Relaxed point defects in Mg2CdTeSe2 (Cmc21)

Each is one defect in a periodic cell, named by the atoms that it adds and removes. Nearby atoms may have rearranged, and its site needn't be the most stable one. Unless it was free, the lattice is the bulk crystal's, which may come from another functional.

Mg in place of one Se atom (Cd8Mg17Se15Te8, charge -1, atomic moments summing to 0.3 μB), relaxed in r2SCAN+rVV10:
48
Lattice="0 -7.4976 7.0644 0 -7.4976 -7.0644 13.0823 0 0" pbc="T T T"
Mg 0.116 -5.705 -5.089
Se 10.693 -6.337 -4.698
Se 8.85 -10.096 -4.523
Se 4.173 -9.917 -4.434
Te 6.513 -6.175 -4.409
Te 0.148 -9.651 -4.277
Mg 2.377 -7.875 -3.918
Cd 6.547 -8.92 -3.761
Mg 10.765 -8.641 -3.582
Mg 8.864 -4.941 -3.593
Mg 4.1 -5.05 -3.516
Cd 1.398 -5.366 -2.675
Se 2.317 -8.561 -1.104
Te 0.049 -12.662 -1.012
Se 8.75 -12.434 -1.013
Se 10.859 -8.737 -0.99
Se 8.875 -4.991 -1.006
Se 2.336 -1.315 -1.038
Se 10.861 -1.281 -1.029
Se 4.224 -12.456 -0.929
Te 6.584 -8.854 -0.915
Se 4.369 -4.952 -0.867
Te 6.575 -1.35 -0.894
Cd 0.135 -9.877 -0.285
Mg 10.688 -13.86 -0.213
Cd 6.498 -13.614 -0.17
Cd 6.614 -6.142 -0.161
Te 13.08 -5.005 -0.219
Mg 4.184 -10.029 -0.087
Mg 8.903 -10.083 -0.019
Mg 8.907 -2.612 -0.031
Cd 0.065 -2.193 -0.008
Mg 10.724 -6.413 0.065
Mg 4.263 -2.588 0.08
Mg 2.418 -14.014 0.172
Mg 2.463 -6.357 0.196
Se 4.297 -10.153 2.5
Se 8.802 -10.057 2.549
Te 0.053 -10.219 2.567
Se 10.761 -6.427 2.642
Se 2.333 -6.396 2.735
Te 6.481 -6.149 2.66
Cd 0.001 -5.012 3.034
Cd 6.504 -8.894 3.335
Mg 2.317 -8.845 3.473
Mg 10.87 -8.843 3.465
Mg 8.842 -4.983 3.496
Mg 4.17 -4.835 3.572

Mg in place of one Se atom (Cd8Mg17Se15Te8, charge -3, atomic moments summing to 0.3 μB), relaxed in r2SCAN+rVV10:
48
Lattice="0 -7.4976 7.0644 0 -7.4976 -7.0644 13.0823 0 0" pbc="T T T"
Mg 3.966 -6.745 -5.311
Se 8.837 -10.028 -4.463
Te 0.175 -9.695 -4.49
Se 10.894 -6.24 -4.509
Cd 1.325 -5.845 -4.526
Te 6.613 -6.068 -4.297
Se 4.286 -10.151 -4.17
Cd 6.539 -8.842 -3.645
Mg 10.84 -8.591 -3.627
Mg 9.028 -4.901 -3.542
Mg 2.529 -8.263 -3.322
Mg 3.748 -5.002 -3.073
Te 12.907 -12.521 -1.203
Se 2.07 -1.34 -1.249
Te 0.009 -5.175 -1.093
Se 10.759 -8.688 -1.032
Se 10.738 -1.174 -0.983
Se 4.225 -12.57 -0.858
Se 8.813 -12.382 -0.939
Se 8.783 -4.924 -0.947
Te 6.461 -8.801 -0.789
Se 2.235 -8.74 -0.752
Te 6.459 -1.338 -0.782
Se 4.257 -4.666 -0.574
Cd 12.989 -2.525 -0.243
Mg 1.922 -14.02 -0.148
Cd 6.614 -13.6 -0.123
Cd 12.994 -9.918 -0.095
Mg 10.809 -6.297 -0.089
Cd 6.478 -6.04 -0.093
Mg 10.773 -13.797 0.047
Mg 8.84 -9.995 0.034
Mg 2.3 -6.267 0.035
Mg 8.826 -2.546 0.019
Mg 4.151 -10.191 0.105
Mg 3.95 -2.106 0.367
Se 10.747 -6.304 2.481
Se 8.781 -10.005 2.605
Se 2.24 -6.335 2.602
Se 4.281 -10.171 2.674
Te 12.93 -10.179 2.664
Te 6.58 -6.183 2.736
Cd 13.024 -4.945 3.034
Mg 2.152 -8.821 3.276
Cd 6.466 -8.92 3.438
Mg 10.809 -8.664 3.491
Mg 8.897 -4.907 3.546
Mg 4.206 -5.057 3.64

Mg in place of one Te atom (Cd8Mg17Se16Te7, charge +2), loosely relaxed in r2SCAN+rVV10:
48
Lattice="0 -7.4976 7.0644 0 -7.4976 -7.0644 13.0823 0 0" pbc="T T T"
Se 4.279 -10.005 -4.521
Se 8.803 -10.007 -4.519
Te 13.08 -9.939 -4.498
Te 6.541 -6.091 -4.514
Se 2.308 -6.325 -4.385
Se 10.776 -6.326 -4.385
Cd 0.001 -5.155 -4.115
Cd 6.541 -8.799 -3.757
Mg 4.252 -4.841 -3.58
Mg 8.83 -4.844 -3.581
Mg 2.325 -8.732 -3.516
Mg 10.755 -8.733 -3.512
Se 4.202 -12.494 -1.032
Se 8.875 -12.5 -1.025
Se 4.308 -4.879 -1.012
Se 8.778 -4.881 -1.012
Se 2.17 -1.274 -0.956
Se 10.92 -1.283 -0.955
Te 6.545 -8.844 -0.937
Se 2.221 -8.733 -0.941
Se 10.861 -8.743 -0.938
Cd 0.011 -3.03 -0.857
Te 6.544 -1.32 -0.933
Te 13.079 -12.615 -0.423
Cd 6.536 -13.587 -0.284
Cd 6.542 -6.123 -0.231
Mg 4.229 -10.123 -0.05
Mg 8.854 -10.132 -0.046
Cd 0.004 -9.816 0.033
Mg 2.698 -6.466 0.003
Mg 10.355 -6.489 0.018
Mg 4.209 -2.507 -0.024
Mg 8.878 -2.509 -0.022
Mg 2.412 -13.955 0.088
Mg 10.667 -13.964 0.088
Mg 13.073 -4.947 1.124
Se 4.239 -9.966 2.513
Se 8.84 -9.968 2.516
Se 2.06 -6.154 2.497
Se 11.018 -6.156 2.5
Te 6.542 -6.14 2.591
Te 0 -9.88 2.863
Cd 6.539 -8.865 3.32
Mg 4.212 -4.874 3.462
Mg 8.868 -4.875 3.47
Mg 2.371 -8.585 3.57
Mg 10.71 -8.59 3.572
Cd 0.006 -4.8 4.012

Mg in place of one Te atom (Cd8Mg17Se16Te7, charge +4), loosely relaxed in r2SCAN+rVV10:
48
Lattice="0 -7.4976 7.0644 0 -7.4976 -7.0644 13.0823 0 0" pbc="T T T"
Cd 0.013 -8.283 -6.129
Se 2.23 -6.473 -4.587
Se 10.83 -6.471 -4.591
Cd 13.07 -5.131 -4.634
Se 4.27 -10.095 -4.495
Se 8.804 -10.103 -4.492
Te 6.534 -6.263 -4.406
Te 0 -10.018 -4.028
Cd 6.539 -8.964 -3.702
Mg 4.212 -5.031 -3.613
Mg 8.856 -5.033 -3.61
Mg 2.441 -8.764 -3.386
Mg 10.637 -8.768 -3.395
Mg 0.008 -2.418 -1.711
Se 4.383 -12.513 -1
Se 8.705 -12.511 -1.005
Se 4.185 -4.978 -1.048
Se 8.91 -4.976 -1.046
Te 6.542 -8.84 -0.898
Se 2.139 -1.367 -0.871
Te 6.546 -1.439 -0.947
Se 10.958 -1.371 -0.869
Te 0 -12.738 -0.803
Se 2.321 -8.786 -0.836
Se 10.765 -8.793 -0.845
Cd 0.002 -9.907 -0.485
Cd 6.549 -6.081 -0.383
Mg 2.513 -13.855 -0.101
Mg 10.571 -13.86 -0.105
Cd 6.547 -13.781 -0.124
Mg 4.314 -10.195 0.02
Mg 8.769 -10.194 0.021
Mg 4.283 -2.682 0.045
Mg 8.808 -2.68 0.049
Mg 2.944 -6.649 0.295
Mg 10.165 -6.649 0.281
Te 6.529 -6.258 2.463
Se 8.804 -10.153 2.573
Se 4.28 -10.15 2.572
Te 0.003 -9.889 2.668
Se 2.312 -6.323 2.696
Se 10.764 -6.329 2.691
Cd 6.544 -8.939 3.305
Cd 13.076 -5.306 3.317
Mg 2.487 -8.705 3.532
Mg 10.603 -8.713 3.532
Mg 8.726 -4.951 3.526
Mg 4.343 -4.94 3.532

Mg in place of one Te atom (Cd8Mg17Se16Te7, charge -2), relaxed in r2SCAN+rVV10:
48
Lattice="0 -7.4976 7.0644 0 -7.4976 -7.0644 13.0823 0 0" pbc="T T T"
Se 4.235 -10.032 -4.532
Se 2.299 -6.3 -4.546
Se 8.769 -10.054 -4.424
Te 13.019 -9.823 -4.386
Se 10.818 -6.282 -4.371
Te 6.514 -6.1 -4.365
Cd 6.483 -8.848 -3.699
Mg 2.319 -8.619 -3.533
Mg 4.112 -4.912 -3.474
Mg 8.888 -4.932 -3.455
Mg 10.679 -8.636 -3.399
Cd 13.002 -6.512 -2.412
Cd 1.221 -3.997 -2.085
Se 4.307 -12.43 -1.029
Se 2.159 -1.154 -1.002
Se 8.868 -12.472 -0.871
Te 6.547 -8.872 -0.858
Se 2.312 -8.7 -0.922
Se 4.337 -4.993 -0.899
Se 8.877 -4.966 -0.885
Se 10.807 -1.227 -0.865
Te 0.023 -12.561 -0.843
Se 10.747 -8.622 -0.802
Te 6.488 -1.352 -0.812
Mg 2.05 -6.162 -0.308
Cd 6.549 -13.607 -0.137
Cd 13.06 -9.826 -0.143
Cd 6.618 -6.136 -0.139
Mg 4.067 -2.551 -0.074
Mg 2.388 -13.831 -0.002
Mg 11.164 -6.011 -0.033
Mg 12.531 -3.083 -0.008
Mg 8.84 -2.584 0.045
Mg 10.834 -13.861 0.145
Mg 4.22 -10.091 0.051
Mg 8.868 -10.085 0.106
Se 2.155 -6.19 2.362
Se 4.214 -9.998 2.622
Se 10.804 -6.294 2.601
Se 8.792 -10.028 2.675
Te 13.042 -9.985 2.702
Te 6.535 -6.161 2.705
Cd 6.503 -8.882 3.426
Cd 13.026 -5.045 3.414
Mg 4.141 -4.923 3.437
Mg 2.203 -8.538 3.481
Mg 10.8 -8.656 3.612
Mg 8.884 -4.94 3.607

Mg in place of one Te atom (Cd8Mg17Se16Te7, charge +3, atomic moments summing to 0.5 μB), relaxed in r2SCAN+rVV10:
48
Lattice="0 -7.4976 7.0644 0 -7.4976 -7.0644 13.0823 0 0" pbc="T T T"
Cd 0.002 -8.144 -6.02
Cd 13.08 -5.142 -4.58
Se 4.269 -10.112 -4.493
Se 8.813 -10.116 -4.493
Se 2.292 -6.42 -4.507
Se 10.785 -6.421 -4.515
Te 6.54 -6.274 -4.429
Te 0.002 -10.078 -3.992
Cd 6.543 -8.973 -3.731
Mg 4.259 -5.005 -3.579
Mg 8.821 -5.007 -3.579
Mg 2.421 -8.758 -3.418
Mg 10.662 -8.761 -3.424
Mg 0.003 -2.151 -1.616
Se 4.325 -12.55 -0.996
Se 8.756 -12.549 -0.998
Se 4.238 -4.987 -1.02
Se 8.85 -4.989 -1.02
Se 2.303 -1.365 -0.989
Se 10.783 -1.367 -0.99
Te 6.543 -8.884 -0.93
Se 2.337 -8.768 -0.86
Se 10.748 -8.773 -0.866
Te 6.544 -1.424 -0.939
Te 0.001 -12.726 -0.735
Cd 0.002 -9.923 -0.661
Cd 6.544 -6.153 -0.314
Cd 6.541 -13.746 -0.158
Mg 2.473 -13.936 -0.043
Mg 10.608 -13.936 -0.049
Mg 4.299 -10.216 -0.026
Mg 8.785 -10.217 -0.026
Mg 4.296 -2.678 0.04
Mg 8.79 -2.68 0.039
Mg 2.884 -6.619 0.258
Mg 10.206 -6.623 0.252
Se 4.329 -10.163 2.516
Se 8.753 -10.165 2.518
Te 6.538 -6.241 2.522
Te 0.002 -9.894 2.711
Se 2.297 -6.344 2.668
Se 10.783 -6.347 2.664
Cd 6.541 -8.928 3.321
Cd 13.08 -5.339 3.428
Mg 2.518 -8.745 3.481
Mg 10.567 -8.747 3.481
Mg 4.299 -4.962 3.536
Mg 8.779 -4.967 3.533

Mg in place of one Te atom (Cd8Mg17Se16Te7, charge +1, atomic moments summing to 0.4 μB), loosely relaxed in r2SCAN+rVV10:
48
Lattice="0 -7.4976 7.0644 0 -7.4976 -7.0644 13.0823 0 0" pbc="T T T"
Te 13.078 -10.005 -4.61
Se 4.285 -9.995 -4.531
Se 8.796 -10.003 -4.519
Te 6.543 -6.089 -4.468
Se 2.187 -6.254 -4.371
Se 10.909 -6.249 -4.356
Cd 6.542 -8.799 -3.732
Mg 2.295 -8.694 -3.612
Mg 10.783 -8.691 -3.601
Mg 4.2 -4.883 -3.566
Mg 8.887 -4.887 -3.558
Cd 0.016 -4.925 -3.426
Cd 0.026 -3.09 -1.216
Se 4.213 -12.525 -0.987
Se 8.869 -12.528 -0.961
Se 2.273 -8.757 -1.035
Se 10.792 -8.758 -1.026
Se 4.273 -4.939 -0.984
Se 8.825 -4.947 -0.977
Se 2.171 -1.275 -0.96
Te 6.539 -8.87 -0.905
Te 6.552 -1.365 -0.916
Se 10.935 -1.293 -0.938
Te 0 -12.573 -0.486
Cd 6.537 -13.638 -0.239
Cd 13.073 -9.772 -0.165
Cd 6.55 -6.142 -0.193
Mg 4.217 -10.146 -0.024
Mg 8.857 -10.148 -0.007
Mg 2.551 -6.483 -0.015
Mg 10.575 -6.472 -0.006
Mg 8.906 -2.554 -0.03
Mg 4.192 -2.542 -0.041
Mg 2.344 -13.938 0.105
Mg 10.745 -13.949 0.12
Mg 13.062 -4.975 1.033
Se 4.225 -9.983 2.543
Se 2.123 -6.128 2.526
Se 8.846 -9.987 2.559
Te 13.074 -9.713 2.62
Te 6.533 -6.144 2.632
Se 10.922 -6.143 2.564
Cd 6.535 -8.884 3.331
Mg 4.212 -4.857 3.502
Mg 8.847 -4.861 3.53
Mg 2.339 -8.555 3.556
Mg 10.728 -8.565 3.585
Cd 13.049 -4.89 3.933

Mg in place of one Te atom (Cd8Mg17Se16Te7, charge -1, atomic moments summing to 0.3 μB), loosely relaxed in r2SCAN+rVV10:
48
Lattice="0 -7.4976 7.0644 0 -7.4976 -7.0644 13.0823 0 0" pbc="T T T"
Se 8.744 -10.094 -4.47
Se 4.223 -10.019 -4.496
Te 13.049 -9.86 -4.424
Se 10.82 -6.328 -4.39
Se 2.187 -6.238 -4.404
Te 6.515 -6.12 -4.386
Cd 6.495 -8.856 -3.7
Mg 10.656 -8.706 -3.492
Mg 2.309 -8.614 -3.503
Mg 8.896 -4.954 -3.484
Mg 4.155 -4.924 -3.476
Cd 12.829 -6.486 -2.293
Cd 1.157 -4.079 -2.076
Se 4.27 -12.388 -0.974
Te 13.07 -12.577 -0.86
Se 8.807 -12.532 -0.917
Te 6.525 -8.847 -0.862
Se 10.697 -8.813 -0.889
Se 2.231 -8.67 -0.905
Se 4.315 -4.972 -0.899
Se 8.907 -4.983 -0.908
Se 10.882 -1.22 -0.901
Se 2.262 -1.042 -0.939
Te 6.545 -1.387 -0.828
Cd 6.495 -13.648 -0.16
Mg 2.066 -6.153 -0.227
Mg 0.059 -2.315 -0.155
Cd 13.039 -9.874 -0.105
Mg 10.95 -6.346 -0.062
Cd 6.607 -6.117 -0.132
Mg 4.141 -2.554 -0.02
Mg 8.921 -2.595 0.02
Mg 10.779 -13.854 0.118
Mg 2.345 -13.712 0.121
Mg 8.78 -10.175 0.091
Mg 4.187 -10.028 0.058
Se 2.183 -6.202 2.405
Se 10.827 -6.299 2.542
Se 4.207 -10.009 2.634
Se 8.798 -10.045 2.656
Te 13.071 -9.997 2.731
Te 6.51 -6.167 2.702
Cd 6.507 -8.894 3.411
Cd 13.054 -5.079 3.4
Mg 2.226 -8.547 3.499
Mg 4.143 -4.908 3.497
Mg 10.804 -8.665 3.572
Mg 8.87 -4.969 3.563

Mg in place of one Te atom (Cd8Mg17Se16Te7, charge -3, atomic moments summing to 0.3 μB), loosely relaxed in r2SCAN+rVV10:
48
Lattice="0 -7.4976 7.0644 0 -7.4976 -7.0644 13.0823 0 0" pbc="T T T"
Se 2.342 -6.392 -4.596
Se 4.265 -10.085 -4.479
Se 8.741 -10.064 -4.456
Se 10.677 -6.333 -4.514
Te 13.018 -9.846 -4.398
Te 6.449 -6.064 -4.283
Cd 6.491 -8.822 -3.654
Mg 2.336 -8.675 -3.52
Mg 10.647 -8.644 -3.453
Mg 8.889 -4.92 -3.45
Mg 3.958 -4.905 -3.346
Cd 12.991 -6.637 -2.646
Cd 1.073 -4.203 -2.065
Se 4.306 -12.428 -0.955
Te 13.08 -12.492 -0.877
Se 8.798 -12.426 -0.909
Se 2.317 -8.69 -0.929
Se 10.705 -8.561 -0.873
Se 9.074 -4.949 -0.885
Se 2.095 -1.211 -0.887
Se 10.809 -1.151 -0.937
Te 6.524 -8.816 -0.819
Se 4.277 -5.047 -0.795
Te 6.48 -1.379 -0.776
Cd 13.02 -9.707 -0.157
Cd 6.694 -6.003 -0.182
Cd 6.539 -13.629 -0.056
Mg 1.862 -6.186 -0.109
Mg 11.518 -5.911 -0.119
Mg 12.831 -2.71 -0.143
Mg 2.324 -13.816 -0.033
Mg 10.781 -13.791 0.036
Mg 4.055 -2.617 -0.01
Mg 8.904 -2.571 0.011
Mg 4.204 -10.065 0.085
Mg 8.858 -10.036 0.074
Se 10.819 -6.265 2.525
Te 13.01 -10.034 2.648
Se 2.24 -6.309 2.57
Se 4.211 -10.033 2.663
Se 8.785 -10.019 2.654
Te 6.562 -6.186 2.702
Cd 6.497 -8.89 3.448
Cd 13.065 -5.098 3.365
Mg 10.818 -8.63 3.533
Mg 4.202 -4.973 3.526
Mg 2.161 -8.691 3.581
Mg 8.893 -4.951 3.569

Cd in place of one Se atom (Cd9Mg16Se15Te8, charge +4), relaxed in r2SCAN+rVV10:
48
Lattice="0 -7.4976 7.0644 0 -7.4976 -7.0644 13.0823 0 0" pbc="T T T"
Cd 4.4 -7.349 -6.5
Te 6.316 -6.309 -4.61
Se 8.837 -10.01 -4.492
Se 4.281 -9.924 -4.503
Se 10.612 -6.323 -4.461
Te 13.045 -9.757 -4.353
Cd 6.643 -8.96 -3.557
Mg 8.709 -4.912 -3.568
Cd 12.456 -4.825 -3.466
Mg 10.686 -8.64 -3.395
Mg 2.287 -9.16 -3.174
Mg 4.662 -4.69 -3.186
Se 4.358 -12.467 -1.001
Se 9.027 -12.335 -0.971
Se 8.715 -4.941 -1.019
Se 10.766 -8.618 -0.869
Te 6.487 -1.407 -0.889
Se 10.779 -1.221 -0.939
Te 6.498 -8.926 -0.805
Se 4.255 -5.185 -0.79
Te 0.035 -5.054 -0.8
Se 2.335 -1.137 -0.766
Te 13.011 -12.487 -0.718
Se 2.249 -8.745 -0.727
Cd 6.859 -13.561 -0.598
Cd 12.969 -9.773 -0.059
Cd 6.64 -6.253 -0.074
Cd 12.992 -2.351 -0.079
Mg 10.701 -6.235 0.001
Mg 4.179 -2.836 0.016
Mg 8.882 -2.616 0.036
Mg 10.767 -13.895 0.055
Mg 4.202 -10.136 0.126
Mg 8.872 -10.009 0.098
Mg 2.227 -6.391 0.219
Se 8.779 -10.036 2.645
Se 10.8 -6.273 2.552
Se 4.288 -10.06 2.667
Te 6.63 -6.113 2.716
Te 13.074 -9.813 2.753
Se 2.198 -6.248 2.88
Cd 6.554 -8.806 3.297
Mg 4.337 -4.869 3.409
Cd 12.83 -4.946 3.502
Mg 8.961 -4.85 3.533
Mg 2.359 -8.767 3.63
Mg 10.705 -8.604 3.573
Mg 2.16 -6.164 5.556

Cd in place of one Se atom (Cd9Mg16Se15Te8, charge -2), relaxed in r2SCAN+rVV10:
48
Lattice="0 -7.4976 7.0644 0 -7.4976 -7.0644 13.0823 0 0" pbc="T T T"
Cd 3.743 -7.091 -5.242
Cd 0.977 -5.644 -4.584
Se 8.847 -10.044 -4.462
Te 0.239 -9.61 -4.453
Se 10.944 -6.25 -4.512
Se 4.298 -10.099 -4.303
Te 6.662 -6.032 -4.297
Cd 6.569 -8.802 -3.695
Mg 10.836 -8.604 -3.602
Mg 9.081 -4.87 -3.533
Mg 2.589 -8.346 -3.109
Mg 3.956 -5.264 -3.125
Te 12.926 -12.513 -1.112
Te 0.028 -5.107 -1.078
Se 4.226 -12.43 -1.02
Se 10.734 -8.665 -1.006
Se 10.76 -1.183 -0.959
Se 8.74 -12.421 -0.931
Se 8.814 -4.932 -0.943
Te 6.448 -8.805 -0.834
Te 6.496 -1.321 -0.825
Se 2.184 -8.728 -0.626
Se 4.267 -4.753 -0.635
Mg 2.132 -13.863 -0.264
Cd 13.04 -2.466 -0.224
Cd 6.454 -13.596 -0.082
Cd 12.915 -9.899 -0.051
Mg 10.844 -6.269 -0.059
Cd 6.523 -6.067 -0.113
Mg 10.71 -13.802 0.034
Mg 8.81 -10.025 0.013
Mg 8.84 -2.559 0.018
Mg 4.167 -10.155 0.114
Mg 2.266 -6.231 0.064
Mg 4.042 -2.227 0.196
Se 10.841 -6.228 2.518
Se 8.776 -9.983 2.593
Se 2.22 -6.309 2.624
Se 4.166 -10.327 2.68
Te 12.911 -10.129 2.698
Te 6.581 -6.286 2.712
Cd 0.006 -4.865 3.162
Mg 2.151 -8.808 3.303
Cd 6.395 -9.047 3.415
Mg 10.779 -8.613 3.515
Mg 4.247 -5.018 3.503
Mg 8.878 -4.935 3.558
Se 2.11 -8.761 5.847

Cd in place of one Se atom (Cd9Mg16Se15Te8, charge -4), relaxed in r2SCAN+rVV10:
48
Lattice="0 -7.4976 7.0644 0 -7.4976 -7.0644 13.0823 0 0" pbc="T T T"
Cd 2.93 -6.663 -4.65
Se 11.205 -6.23 -4.473
Te 12.935 -10.053 -4.448
Se 8.709 -9.905 -4.386
Te 7.068 -5.992 -4.25
Cd 0.839 -5.271 -3.871
Mg 2.251 -8.995 -3.608
Mg 10.682 -8.579 -3.598
Mg 4.555 -4.811 -3.526
Mg 9.34 -4.789 -3.502
Cd 4.978 -7.851 -3.225
Se 2.226 -1.393 -1.25
Se 4.152 -12.422 -1.246
Te 0.018 -12.695 -0.966
Te 6.521 -8.851 -0.967
Se 10.805 -8.663 -0.992
Te 0.069 -5.138 -0.988
Se 8.823 -12.463 -0.904
Se 2.205 -8.841 -0.94
Se 4.423 -4.909 -0.908
Se 8.966 -4.833 -0.916
Se 10.807 -1.189 -0.914
Te 6.541 -1.191 -0.789
Mg 2.345 -14.024 -0.188
Cd 13.013 -9.974 -0.167
Mg 2.424 -6.378 -0.212
Cd 6.695 -6.14 -0.219
Cd 0.015 -2.434 -0.196
Mg 4.24 -10.179 -0.065
Mg 8.866 -10.106 -0.06
Mg 10.851 -6.3 0.004
Mg 4.213 -2.509 0.001
Mg 10.74 -13.771 0.065
Mg 8.83 -2.493 0.174
Cd 5.16 -14.039 0.765
Se 2.311 -6.468 2.395
Se 4.476 -9.942 2.499
Se 4.235 -2.83 2.482
Te 12.957 -9.998 2.638
Se 8.894 -9.949 2.555
Se 10.812 -6.275 2.565
Te 6.805 -6.11 2.606
Mg 2.302 -8.871 3.273
Cd 0.095 -5.259 3.271
Mg 4.32 -5.14 3.326
Cd 6.656 -8.762 3.468
Mg 10.775 -8.596 3.58
Mg 9.014 -4.712 3.648

Cd in place of one Se atom (Cd9Mg16Se15Te8, charge +3, atomic moments summing to 0.5 μB), relaxed in r2SCAN+rVV10:
48
Lattice="0 -7.4976 7.0644 0 -7.4976 -7.0644 13.0823 0 0" pbc="T T T"
Cd 3.746 -7.018 -5.753
Se 8.864 -10.05 -4.501
Se 4.321 -9.985 -4.496
Te 6.476 -6.28 -4.523
Se 10.677 -6.32 -4.484
Te 0.017 -9.768 -4.406
Cd 6.665 -8.976 -3.59
Mg 10.725 -8.659 -3.455
Mg 8.795 -4.89 -3.519
Cd 12.586 -4.877 -3.507
Mg 2.346 -8.953 -3.305
Mg 4.557 -4.785 -3.275
Se 8.89 -12.395 -0.962
Se 8.778 -4.939 -0.979
Se 10.788 -1.216 -0.952
Se 4.317 -12.495 -0.934
Se 10.769 -8.649 -0.916
Te 6.491 -1.374 -0.861
Se 2.318 -1.204 -0.852
Te 13.011 -12.511 -0.752
Te 6.504 -8.899 -0.827
Se 2.263 -8.694 -0.816
Te 0.054 -5.084 -0.806
Se 4.267 -5.093 -0.823
Cd 6.711 -13.637 -0.365
Cd 13.025 -2.344 -0.154
Cd 13.004 -9.777 -0.149
Cd 6.628 -6.201 -0.121
Mg 10.726 -13.868 0.015
Mg 10.73 -6.274 0.01
Mg 4.238 -2.708 -0.001
Mg 8.847 -2.581 0.008
Mg 4.194 -10.119 0.066
Mg 8.866 -10.048 0.056
Mg 2.297 -6.361 0.206
Se 4.302 -10.105 2.615
Se 8.805 -10.038 2.61
Se 10.827 -6.269 2.568
Te 13.077 -9.829 2.673
Te 6.607 -6.162 2.677
Se 2.232 -6.278 2.864
Cd 6.569 -8.861 3.384
Cd 12.894 -4.952 3.467
Mg 4.358 -4.896 3.495
Mg 8.919 -4.897 3.542
Mg 2.367 -8.813 3.584
Mg 10.716 -8.616 3.558
Mg 2.173 -6.241 5.579

Cd in place of one Se atom (Cd9Mg16Se15Te8, charge -1, atomic moments summing to 0.3 μB), relaxed in r2SCAN+rVV10:
48
Lattice="0 -7.4976 7.0644 0 -7.4976 -7.0644 13.0823 0 0" pbc="T T T"
Cd 4.059 -7.173 -5.37
Se 8.803 -10.05 -4.458
Se 10.952 -6.268 -4.462
Se 4.198 -9.98 -4.401
Te 0.104 -9.742 -4.412
Te 6.674 -6.028 -4.313
Cd 0.717 -5.593 -3.977
Cd 6.545 -8.822 -3.682
Mg 10.769 -8.631 -3.547
Mg 9.098 -4.862 -3.482
Mg 2.29 -8.174 -3.393
Mg 3.907 -5.142 -3.362
Se 4.275 -12.376 -1.055
Se 2.126 -1.291 -1.135
Se 10.768 -8.691 -0.957
Te 13.044 -5.088 -0.962
Te 13.051 -12.568 -0.924
Se 8.811 -12.433 -0.934
Te 6.497 -8.824 -0.852
Se 2.196 -8.653 -0.853
Se 8.811 -4.938 -0.915
Se 10.747 -1.188 -0.943
Se 4.234 -4.885 -0.82
Te 6.477 -1.309 -0.847
Mg 2.297 -13.884 -0.237
Cd 6.519 -6.094 -0.168
Cd 12.998 -2.432 -0.168
Cd 6.519 -13.549 -0.133
Cd 13.017 -9.861 -0.083
Mg 4.149 -10.061 0.008
Mg 8.843 -10.052 0.035
Mg 10.792 -6.31 0.02
Mg 8.818 -2.558 0.029
Mg 10.751 -13.822 0.068
Mg 2.234 -6.255 0.064
Mg 4.08 -2.458 0.054
Se 4.176 -10.236 2.588
Se 8.782 -9.998 2.611
Se 2.242 -6.309 2.621
Se 10.849 -6.272 2.594
Te 12.989 -10.131 2.683
Te 6.54 -6.219 2.663
Cd 0.015 -4.983 3.315
Cd 6.418 -8.977 3.38
Mg 2.192 -8.778 3.38
Mg 10.797 -8.67 3.541
Mg 4.222 -4.921 3.468
Mg 8.865 -4.948 3.552

Cd in place of one Se atom (Cd9Mg16Se15Te8, charge -3, atomic moments summing to 0.3 μB), loosely relaxed in r2SCAN+rVV10:
48
Lattice="0 -7.4976 7.0644 0 -7.4976 -7.0644 13.0823 0 0" pbc="T T T"
Cd 3.684 -7 -5.143
Te 0.169 -9.731 -4.479
Se 10.97 -6.253 -4.509
Cd 1.138 -5.788 -4.491
Se 8.812 -10.014 -4.437
Se 4.267 -10.167 -4.265
Te 6.701 -6.018 -4.245
Cd 6.478 -8.784 -3.684
Mg 10.832 -8.608 -3.615
Mg 9.11 -4.888 -3.525
Mg 2.459 -8.415 -3.19
Mg 3.944 -5.071 -3.19
Te 12.926 -12.543 -1.14
Te 0.026 -5.135 -1.111
Se 4.225 -12.459 -1.024
Se 10.75 -8.68 -1.013
Se 10.758 -1.186 -0.959
Se 8.736 -12.427 -0.906
Se 8.828 -4.914 -0.93
Te 6.455 -8.783 -0.818
Te 6.497 -1.306 -0.8
Se 2.196 -8.747 -0.66
Se 4.262 -4.684 -0.655
Mg 2.11 -13.88 -0.197
Cd 13.05 -2.49 -0.248
Cd 12.941 -9.935 -0.063
Mg 10.844 -6.284 -0.067
Cd 6.499 -6.025 -0.137
Mg 10.728 -13.801 0.044
Cd 6.429 -13.593 -0.01
Mg 8.816 -10.021 0.014
Mg 2.298 -6.237 0.003
Mg 8.838 -2.547 0.045
Mg 4.175 -10.173 0.096
Mg 4.003 -2.108 0.279
Se 10.764 -6.288 2.504
Se 8.8 -10 2.593
Se 2.217 -6.34 2.57
Se 4.28 -10.188 2.657
Te 12.925 -10.156 2.684
Te 6.615 -6.215 2.69
Cd 13.031 -4.957 3.11
Mg 2.167 -8.824 3.267
Cd 6.477 -8.94 3.429
Mg 10.797 -8.651 3.514
Mg 4.232 -5.074 3.506
Mg 8.892 -4.899 3.584
Se 2.102 -8.757 5.813
